Relaxed structures from a DFT study of a Si dangling bond (backed by two Si and one O) near the interface of HfO2/nitrided SiO2 on Si(001)

They can include metastable forms and reference structures, such as a clean host or a free molecule. Learned potentials proposed many of the starting structures, and made any amorphous part.

A periodic cell (H8Hf66N16O244Si248), relaxed in HSE06:
582
Lattice="10.8885 10.8885 0 -10.8885 10.8885 0 0.129 1.8907 38.3862" pbc="T T T"
O 0.235 6.118 0.026
O 0.235 17.006 0.026
O 2.223 8.251 0.053
O 2.223 19.14 0.053
Si 1.68 2.233 0.275
Si -3.859 7.47 0.343
Si 7.029 7.47 0.343
Si -1.732 9.766 0.337
Si 9.157 9.766 0.337
Si -4.357 12.136 0.306
Si 6.531 12.136 0.306
Si 1.68 13.122 0.275
Si -0.923 4.991 0.377
Si -6.172 10.554 0.446
Si 4.716 10.554 0.446
Si -0.923 15.879 0.377
Si 3.862 4.431 0.527
Si 3.862 15.32 0.527
Si 1.221 7.17 0.826
Si 1.221 18.059 0.826
Si -8.067 11.456 1.541
Si 2.821 11.456 1.541
Si -5.336 14.023 1.526
Si 5.553 14.023 1.526
Si 0.069 3.272 1.658
Si -2.646 5.961 1.665
Si -5.393 8.69 1.669
Si 5.495 8.69 1.669
Si 0.069 14.161 1.658
Si -2.646 16.85 1.665
Si -0.12 8.755 1.786
Si -2.752 11.308 1.782
Si 8.136 11.308 1.782
Si -0.12 19.643 1.786
Si 2.739 5.87 1.988
Si 2.739 16.758 1.988
Si -4.021 4.54 2.94
Si -4.021 15.428 2.94
Si -1.319 1.874 2.977
Si -9.472 10.11 2.951
Si 1.417 10.11 2.951
Si -6.757 12.774 3.005
Si -1.319 12.762 2.977
Si 4.132 12.774 3.005
Si -1.415 7.339 3.139
Si -6.737 7.352 3.089
Si 4.151 7.352 3.089
Si -1.415 18.227 3.139
Si 1.341 4.509 3.224
Si -4.073 9.954 3.158
Si 6.816 9.954 3.158
Si 1.341 15.398 3.224
Si 0.068 0.543 4.361
Si -2.683 3.222 4.362
Si -5.351 5.938 4.366
Si 5.537 5.938 4.366
Si -8.152 8.723 4.375
Si 2.737 8.723 4.375
Si -5.452 11.387 4.405
Si 0.068 11.432 4.361
Si 5.437 11.387 4.405
Si -2.683 14.11 4.362
Si 2.789 3.182 4.467
Si -0.018 5.961 4.463
Si -2.722 8.655 4.529
Si 8.167 8.655 4.529
Si 2.789 14.07 4.467
Si -0.018 16.849 4.463
Si 4.149 4.602 5.741
Si 1.394 7.338 5.745
Si -1.299 10.058 5.744
Si 9.589 10.058 5.744
Si -4.057 12.752 5.723
Si 6.831 12.752 5.723
Si 4.149 15.49 5.741
Si 1.394 18.226 5.745
Si 1.402 1.845 5.804
Si -1.366 4.578 5.79
Si -4.06 7.275 5.834
Si 6.829 7.275 5.834
Si -6.803 10.047 5.783
Si 4.085 10.047 5.783
Si 1.402 12.734 5.804
Si -1.366 15.466 5.79
Si 0.03 3.23 7.136
Si 2.773 5.965 7.085
Si -5.437 8.674 7.139
Si 0.028 8.682 7.111
Si 5.451 8.674 7.139
Si -2.689 11.403 7.087
Si 8.2 11.403 7.087
Si -5.401 14.114 7.103
Si 0.03 14.119 7.136
Si 5.487 14.114 7.103
Si 2.773 16.853 7.085
Si 0.028 19.57 7.111
Si -2.691 5.932 7.181
Si -8.146 11.38 7.175
Si 2.742 11.38 7.175
Si -2.691 16.821 7.181
Si -1.356 1.861 8.471
Si -4.076 4.577 8.492
Si 1.415 4.613 8.463
Si -6.782 7.3 8.486
Si -1.293 7.306 8.502
Si 4.106 7.3 8.486
Si -9.524 10.012 8.493
Si -4.04 10.049 8.47
Si 1.365 10.012 8.493
Si 6.849 10.049 8.47
Si -1.356 12.749 8.471
Si -6.771 12.777 8.489
Si 4.118 12.777 8.489
Si -4.076 15.465 8.492
Si 1.415 15.501 8.463
Si -1.293 18.195 8.502
Si -2.697 3.244 9.826
Si 2.76 3.268 9.85
Si 2.709 8.625 9.82
Si -2.688 8.661 9.826
Si 8.2 8.661 9.826
Si -5.399 11.422 9.843
Si 0.002 11.387 9.823
Si 5.489 11.422 9.843
Si 10.891 11.387 9.823
Si -2.697 14.132 9.826
Si 2.76 14.156 9.85
Si 2.709 19.513 9.82
Si 5.457 5.929 9.853
Si 0.098 5.959 9.877
Si 0.098 16.847 9.877
Si 5.457 16.818 9.853
Si 1.346 1.905 11.141
Si -6.821 10.008 11.089
Si 4.067 10.008 11.089
Si 1.346 12.793 11.141
Si -1.3 4.574 11.166
Si -4.031 7.269 11.174
Si -1.312 9.992 11.191
Si -4.076 12.849 11.215
Si 6.812 12.849 11.215
Si -1.3 15.463 11.166
Si -4.031 18.158 11.174
Si -1.312 20.88 11.191
Si 4.084 4.633 11.272
Si 1.475 7.271 11.307
Si 4.084 15.521 11.272
Si 1.475 18.16 11.307
Si -5.516 8.589 12.415
Si 5.372 8.589 12.415
Si -8.18 11.394 12.402
Si -2.677 11.438 12.432
Si 2.709 11.394 12.402
Si 8.212 11.438 12.432
Si -2.617 5.927 12.542
Si -2.617 16.815 12.542
Si 0.032 3.249 12.577
Si 0.071 8.634 12.587
Si 0.032 14.137 12.577
Si -5.438 14.219 12.649
Si 5.451 14.219 12.649
Si 0.071 19.523 12.587
Si 2.835 5.953 12.804
Si 2.835 16.842 12.804
Si -4.177 10.085 13.535
Si 6.711 10.085 13.535
Si 1.435 10.047 13.848
Si -6.908 12.769 13.792
Si 3.981 12.769 13.792
Si 1.435 20.936 13.848
Si -1.343 12.703 13.871
Si 9.545 12.703 13.871
Si -1.245 7.258 13.968
Si -4.014 15.594 14.023
Si 6.875 15.594 14.023
Si -1.245 18.146 13.968
Si 1.363 4.568 14.081
Si 1.363 15.456 14.081
Si -6.576 7.327 14.165
Si 4.312 7.327 14.165
Si -3.054 8.493 14.696
Si -3.054 19.381 14.696
Si -5.696 11.17 14.928
Si 5.192 11.17 14.928
Si -2.522 3.345 15.189
Si -7.86 9.002 15.213
Si 3.029 9.002 15.213
Si -10.68 11.52 15.192
Si 0.209 11.52 15.192
Si -2.522 14.233 15.189
Si -4.405 6.715 15.318
Si -8.471 13.725 15.277
Si 2.417 13.725 15.277
Si -4.405 17.604 15.318
Si -0.294 5.595 15.477
Si -0.294 16.483 15.477
O -1.383 4.413 15.587
O -6.74 10.124 15.613
O 4.149 10.124 15.613
O -1.383 15.301 15.587
O -9.609 12.625 15.767
O 1.28 12.625 15.767
H -2.88 9.135 16.005
H 8.009 9.135 16.005
O -4.936 11.915 16.121
O 5.953 11.915 16.121
O -0.529 10.717 16.411
O -0.529 21.606 16.411
H -7.783 14.219 16.489
H 3.105 14.219 16.489
O 2.28 8.578 16.599
O -3.057 13.632 16.607
O 7.831 13.632 16.607
O 2.28 19.466 16.599
O -3.649 6.743 16.862
O -3.649 17.631 16.862
O -0.086 5.87 17.084
O -0.086 16.758 17.084
Si -3.896 12.398 17.219
Si 6.992 12.398 17.219
O -2.908 11.169 17.546
O 7.981 11.169 17.546
Si -1.496 10.389 17.653
Si 9.392 10.389 17.653
O 2.284 6.285 17.813
O -6.435 7.817 17.817
O 4.454 7.817 17.817
O -1.667 8.756 17.793
O 2.284 17.173 17.813
O -1.667 19.644 17.793
Si 2.825 7.796 17.918
Si 2.825 18.684 17.918
Si -2.936 7.736 17.987
Si -2.936 18.625 17.987
Si 0.875 5.696 18.383
O -4.823 12.903 18.439
O 6.066 12.903 18.439
Si 0.875 16.584 18.383
O -4.09 8.761 18.456
O 6.799 8.761 18.456
O 1.413 4.172 18.767
O -6.677 14.834 18.85
O 4.212 14.834 18.85
O 1.413 15.061 18.767
O -0.813 11.026 18.982
O 10.075 11.026 18.982
Si -5.476 8.228 19.057
Si 5.413 8.227 19.057
O -2.616 6.733 19.266
Si -5.252 14.186 19.296
Si 5.636 14.186 19.296
O -2.616 17.621 19.266
N 2.392 8.349 19.433
N 2.392 19.237 19.433
Si 2.796 4.228 19.637
Si 2.796 15.117 19.637
N -4.004 15.227 19.589
N 6.885 15.227 19.589
O 0.262 6.401 19.72
O 0.262 17.29 19.72
O -8.162 11.084 19.842
O 2.726 11.084 19.842
O -5.167 6.889 19.929
O 5.721 6.889 19.929
O -6.069 9.419 19.955
O 4.819 9.419 19.955
Si -3.866 5.933 20.054
Si -3.866 16.822 20.054
Si -7.668 9.584 20.214
Si 3.22 9.584 20.214
Si -1.308 11.758 20.323
Si 9.58 11.758 20.323
O -2.497 12.8 20.312
O 8.392 12.8 20.312
O 2.792 5.538 20.548
O 2.792 16.427 20.548
O -8.052 13.801 20.671
O 2.836 13.801 20.671
O 0.078 1.687 20.904
O 0.078 12.575 20.904
O -5.421 13.579 20.906
O 5.467 13.579 20.906
O -1.103 4.227 21.102
O -1.103 15.116 21.102
Hf 1.807 7.284 21.178
Hf 1.807 18.173 21.178
O -1.482 10.592 21.415
O 9.407 10.592 21.415
Hf -3.146 14.433 21.437
Hf 7.742 14.433 21.437
Hf -1.138 6.338 21.497
Hf -1.138 17.227 21.497
O -0.114 8.261 21.593
Hf -8.957 11.517 21.58
Hf 1.932 11.517 21.58
O -0.114 19.149 21.593
N -3.297 5.712 21.656
Si -6.819 13.66 21.728
Si 4.069 13.66 21.728
N -3.297 16.601 21.656
N -8.205 9.439 21.848
N 2.684 9.439 21.848
Si -0.287 3.031 21.871
Si -0.287 13.919 21.871
O -2.548 8.216 21.966
O -2.548 19.105 21.966
Si -1.299 9.204 22.176
Si -1.299 20.092 22.176
O 0.652 5.891 22.295
O 0.652 16.779 22.295
O -7.298 12.298 22.483
O 3.59 12.298 22.483
O 1.066 3.332 22.63
O 1.066 14.22 22.63
O -1.558 13.394 22.733
O 9.33 13.394 22.733
O 2.984 6.754 22.849
O -6.811 14.869 22.801
O 4.078 14.869 22.801
O 2.984 17.642 22.849
O -5.408 8.163 23.044
O 5.481 8.163 23.044
Hf -3.767 7.148 23.247
Hf -3.767 18.036 23.247
Hf 2.151 4.954 23.407
O -3.877 14.301 23.387
O 7.011 14.301 23.387
Hf 2.151 15.843 23.407
O -9.518 11.307 23.505
O 1.37 11.307 23.505
O -1.665 6.337 23.648
O -1.665 17.225 23.648
Hf -7.242 8.532 23.664
Hf 3.646 8.532 23.664
O -1.183 9.597 23.749
O -1.183 20.485 23.749
O 1.459 8.372 24.31
O 1.459 19.261 24.31
Hf -2.524 13.193 24.539
Hf 8.365 13.193 24.539
Hf -5.538 15.016 24.545
Hf 5.35 15.016 24.545
Hf -7.814 12.16 24.586
Hf 3.074 12.16 24.586
O -5.946 13.005 24.626
O 4.943 13.005 24.626
O -4.504 5.885 24.758
O -3.777 11.572 24.758
O 7.111 11.572 24.758
O -4.504 16.774 24.758
Hf 0.571 9.995 24.946
Hf 0.571 20.883 24.946
O 1.084 5.654 24.974
O -7.295 10.277 25.032
O 3.593 10.277 25.032
O 1.084 16.542 24.974
O 3.607 4.914 25.135
O -3.385 8.297 25.056
O -1.07 11.835 25.08
O 9.819 11.835 25.08
O -8.838 13.9 25.057
O 2.051 13.9 25.057
O 3.608 15.802 25.135
O -3.385 19.186 25.056
O -0.979 3.658 25.185
O -0.979 14.547 25.185
Hf -0.948 5.648 25.335
Hf -2.572 10.099 25.347
Hf 8.317 10.099 25.347
Hf -0.948 16.537 25.335
O 3.744 7.645 25.494
O 3.744 18.534 25.494
Hf 0.334 2.292 25.965
Hf 1.949 7.233 26.003
O -9.388 11.501 26.008
O 1.5 11.501 26.008
Hf 0.334 13.18 25.965
Hf 1.949 18.122 26.003
O -0.936 9.471 26.284
O -0.936 20.359 26.284
O -3.177 13.476 26.43
O 7.712 13.476 26.43
Hf -3.977 6.865 26.538
Hf -5.109 12.308 26.473
Hf 5.78 12.308 26.473
Hf -3.977 17.754 26.538
O -2.395 5.757 26.623
O -5.557 14.488 26.615
O 5.331 14.488 26.615
O -2.396 16.646 26.623
O -7.229 12.502 26.696
O 3.66 12.502 26.696
O 1.44 9.072 26.753
Hf -7.667 14.672 26.84
Hf 3.221 14.672 26.84
O 1.44 19.96 26.753
O -0.014 6.693 27.041
O -0.014 17.581 27.041
Hf -7.821 10.399 27.197
Hf 3.067 10.399 27.197
O -5.306 8.191 27.343
O 5.582 8.191 27.343
O -3.188 10.897 27.275
O 7.7 10.897 27.275
O 1.4 3.244 27.592
O 2.618 5.934 27.63
O -5.788 10.638 27.553
O 5.1 10.638 27.553
O -0.653 12.699 27.628
O 10.236 12.699 27.628
O 1.4 14.132 27.592
O 2.618 16.823 27.63
O -5.036 16.658 27.932
O 5.852 16.658 27.932
O -2.792 8.223 27.996
Hf -0.8 8.485 27.99
O -2.792 19.111 27.996
Hf -0.8 19.374 27.99
Hf -2.593 12.717 28.256
Hf 8.295 12.717 28.256
O -4.667 12.847 28.418
O 6.221 12.847 28.418
Hf -4.32 9.556 28.537
Hf 6.569 9.556 28.537
Hf 4.397 7.172 28.634
O 3.089 8.791 28.639
Hf 4.397 18.061 28.634
O 3.089 19.68 28.639
O -8.966 11.225 28.671
O 1.923 11.225 28.671
O -7.004 14.71 28.839
O 3.884 14.71 28.839
Hf -4.953 14.805 28.807
Hf 5.935 14.805 28.807
Hf 0.896 5.727 28.858
Hf 0.896 16.616 28.858
Hf -10.16 12.862 29.196
Hf 0.728 12.862 29.196
O 0.555 7.665 29.347
O -0.571 10.015 29.265
O -2.965 14.487 29.338
O 7.923 14.487 29.338
O 0.555 18.554 29.347
O -0.571 20.903 29.265
O -0.182 4.074 29.534
O -0.182 14.962 29.534
O -5.266 8.307 29.84
O 5.622 8.307 29.84
Hf 1.526 9.59 29.933
Hf 1.526 20.479 29.933
O -1.364 12.585 29.965
O 9.525 12.585 29.965
O 2.066 5.671 30.346
O 4.641 6.052 30.345
O -3.518 10.48 30.28
O 7.371 10.48 30.28
O 2.066 16.559 30.346
O 4.641 16.941 30.345
O -8.898 13.758 30.61
O 1.991 13.758 30.61
Hf -7.468 15.262 30.796
Hf 3.421 15.262 30.796
Hf -1.585 3.674 30.916
O 0.833 11.61 30.939
O -5.38 14.458 30.888
O 5.508 14.458 30.888
Hf -1.585 14.562 30.916
O 0.833 22.498 30.939
O -2.064 5.573 31.16
O -7.888 9.797 31.178
O 3.001 9.797 31.178
Hf -1.169 10.921 31.201
O -2.064 16.461 31.16
Hf -1.169 21.809 31.201
O 0.163 9.268 31.641
O 0.163 20.157 31.641
Hf -5.396 7.465 31.733
Hf 5.492 7.465 31.733
Si -4.187 10.663 31.852
Si 6.702 10.663 31.852
N -5.343 11.946 32.061
N 5.546 11.946 32.061
Si -4.861 13.546 32.153
Si 6.027 13.546 32.153
O -3.184 13.657 32.309
O 7.705 13.657 32.309
O 0.157 4.121 32.36
N -5.171 9.383 32.378
N 5.717 9.383 32.378
Hf -9.71 13.158 32.395
Hf 1.178 13.158 32.395
O 0.157 15.009 32.36
Si -2.407 6.381 32.52
Si -2.407 17.27 32.52
O -3.982 6.487 32.646
O 0.546 6.679 32.631
O -1.768 7.888 32.55
Hf -6.888 10.465 32.648
Hf 4.001 10.465 32.648
N -0.797 12.651 32.563
N 10.092 12.651 32.563
O -3.982 17.375 32.646
O 0.546 17.567 32.631
O -1.768 18.777 32.55
Si -0.174 8.135 32.733
N -2.72 10.982 32.658
N 8.169 10.982 32.658
Si -0.174 19.024 32.733
O -7.811 14.752 32.813
O 3.078 14.752 32.813
O 4.017 6.968 32.908
O 4.017 17.856 32.908
Si -2.312 12.491 33.283
Si 8.577 12.491 33.283
Si -0.003 5.354 33.393
Si -0.003 16.242 33.393
O -8.302 12.05 33.489
O 2.587 12.05 33.489
O -5.332 14.317 33.499
O 5.556 14.317 33.499
O -1.597 5.574 33.69
O -1.597 16.462 33.69
O 2.946 9.499 34.027
O 2.946 20.387 34.027
Si -6.76 14.766 34.076
Si 4.129 14.766 34.076
O 0.337 8.678 34.16
O 0.337 19.566 34.16
Si 3.977 6.804 34.503
Si 3.977 17.693 34.503
O 0.711 5.039 34.814
Si 1.83 8.636 34.785
O 0.711 15.928 34.814
Si 1.83 19.524 34.785
O -2.601 12.783 34.87
O 8.288 12.783 34.87
O -9.856 13.397 34.873
O 1.032 13.397 34.873
O -6.64 16.148 34.863
O 4.249 16.148 34.863
O 2.484 7.173 35.011
Si -8.399 12.635 35.017
Si 2.489 12.635 35.017
O 2.484 18.061 35.011
O -5.75 7.688 35.239
O 5.139 7.688 35.239
O -7.23 13.706 35.21
O 3.658 13.706 35.21
Si 0.437 3.777 35.786
Si 0.437 14.665 35.786
O -1.148 3.698 36.004
O -1.148 14.586 36.004
O 1.602 9.258 36.244
O 1.602 20.146 36.244
O -8.355 11.656 36.254
O 2.534 11.656 36.254
Si -2.215 13.408 36.332
Si 8.673 13.408 36.332
Si -5.746 8.334 36.717
Si 5.143 8.334 36.717
O -6.645 9.684 36.675
O 4.243 9.684 36.675
Si -8.159 10.188 36.89
Si 2.73 10.189 36.89
O 1.214 3.717 37.182
O -3.503 13.98 37.162
O 7.386 13.98 37.162
O 1.214 14.606 37.182
O -4.303 8.736 37.318
O 6.586 8.736 37.318
O -1.348 12.385 37.268
O 9.54 12.385 37.268
H -6.286 12.092 37.419
H 4.603 12.092 37.419
H -1.304 6.365 37.467
H -1.304 17.254 37.467
O 4.493 7.231 37.679
O 4.493 18.12 37.679
O 2.916 5.262 38.297
O -2.629 10.472 38.284
O 8.259 10.472 38.284
O 2.916 16.15 38.297
